Relaxed surfaces of CoTi (Pm-3m)

Miller indices refer to the conventional cell with roughly a = 3.0 Å. A slab's termination, or an adsorbate's site, needn't be the most stable one. Unless it was free, the lattice is the bulk crystal's, which may come from another functional.

A (110) slab (7 Co and 7 Ti atoms, net moment 4.1 μB), relaxed in r2SCAN:
14
Lattice="2.988 0 0 0 4.2257 0 0 0 27.3772" pbc="T T F"
Ti 1.494 2.113 7.297
Co 0 0 7.573
Ti 1.494 0 9.449
Co 0 2.113 9.445
Co 0 0 11.59
Ti 1.494 2.113 11.573
Ti 1.494 0 13.689
Co 0 2.113 13.689
Co 0 0 15.788
Ti 1.494 2.113 15.804
Ti 1.494 0 17.928
Co 0 2.113 17.932
Co 0 0 19.804
Ti 1.494 2.113 20.08

A (211) slab (9 Co and 9 Ti atoms, net moment 6.3 μB), relaxed in r2SCAN:
18
Lattice="4.2257 0 0 0 5.1754 0 0 0 24.4589" pbc="T T F"
Ti 0 2.592 7.44
Co 0 0.103 7.627
Ti 2.113 0.835 8.475
Co 2.113 3.383 8.644
Co 0 1.769 9.789
Ti 0 4.346 9.781
Co 2.113 0.012 11.014
Ti 2.113 2.581 10.993
Ti 0 0.863 12.229
Co 0 3.45 12.229
Co 2.113 1.713 13.445
Ti 2.113 4.319 13.466
Ti 0 2.555 14.678
Co 0 5.132 14.67
Co 2.113 3.517 15.815
Ti 2.113 0.89 15.984
Co 0 1.622 16.832
Ti 0 4.309 17.019

A (221) slab (22 Co and 22 Ti atoms, net moment 13.3 μB), relaxed in r2SCAN:
44
Lattice="6.6815 0 0 -2.6726 8.0178 0 0 0 25.6562" pbc="T T F"
Ti 0.605 0.201 7.504
Co 1.398 2.467 8.117
Co -0.067 6.874 8.119
Ti 3.373 1.109 8.322
Ti 2.012 5.149 8.376
Co 2.722 7.562 8.966
Co 3.892 3.542 9.056
Ti 4.706 5.923 9.244
Ti -0.699 2.097 9.251
Co 1.308 0.435 9.865
Co 0.058 4.478 9.887
Ti 1.994 2.875 10.339
Ti 0.649 6.92 10.332
Co 4.019 1.318 10.836
Co 2.646 5.365 10.801
Ti 4.671 3.784 11.318
Ti 3.349 7.799 11.31
Co -0.016 2.219 11.825
Co -1.345 6.236 11.822
Ti 0.66 4.679 12.324
Ti 2.004 0.665 12.351
Co 2.673 3.118 12.828
Co 1.336 7.127 12.828
Ti 4.686 1.557 13.332
Ti 3.341 5.571 13.305
Co 0.009 0 13.834
Co -1.321 4.017 13.832
Ti 0.674 2.452 14.338
Ti -0.677 6.455 14.346
Co 1.326 4.918 14.82
Co 2.699 0.871 14.855
Ti 3.351 3.361 15.317
Ti 2.024 7.334 15.324
Co 5.287 1.758 15.77
Co 4.037 5.801 15.791
Ti 0.639 0.313 16.412
Ti -0.637 4.139 16.406
Co 1.453 2.694 16.6
Co -0.05 6.692 16.69
Ti 3.333 1.088 17.281
Ti 1.972 5.127 17.334
Co 3.948 3.769 17.539
Co 2.739 7.38 17.538
Ti -1.941 6.035 18.152

A (111) slab (14 Co and 14 Ti atoms, net moment 7.1 μB), relaxed in r2SCAN:
28
Lattice="4.2257 0 0 0 7.3192 0 0 0 26.776" pbc="T T F"
Co 0 0.023 7.857
Ti 2.113 6.064 8.238
Ti 0 2.457 8.266
Co 2.113 1.25 9.088
Co 0 4.859 9.187
Ti 2.113 3.662 9.86
Ti 0 7.313 9.942
Co 0 2.453 10.777
Co 2.113 6.083 10.777
Ti 2.113 1.231 11.649
Ti 0 4.87 11.659
Co 2.113 3.658 12.522
Co 0 0.002 12.563
Ti 0 2.44 13.388
Ti 2.113 6.099 13.388
Co 0 4.877 14.213
Co 2.113 1.221 14.254
Ti 0 0.009 15.117
Ti 2.113 3.649 15.127
Co 0 2.427 15.999
Co 2.113 6.115 15.999
Ti 0 4.886 16.834
Ti 2.113 1.217 16.916
Co 0 0.021 17.589
Co 2.113 3.629 17.688
Ti 0 2.423 18.51
Ti 2.113 6.134 18.538
Co 0 4.856 18.919
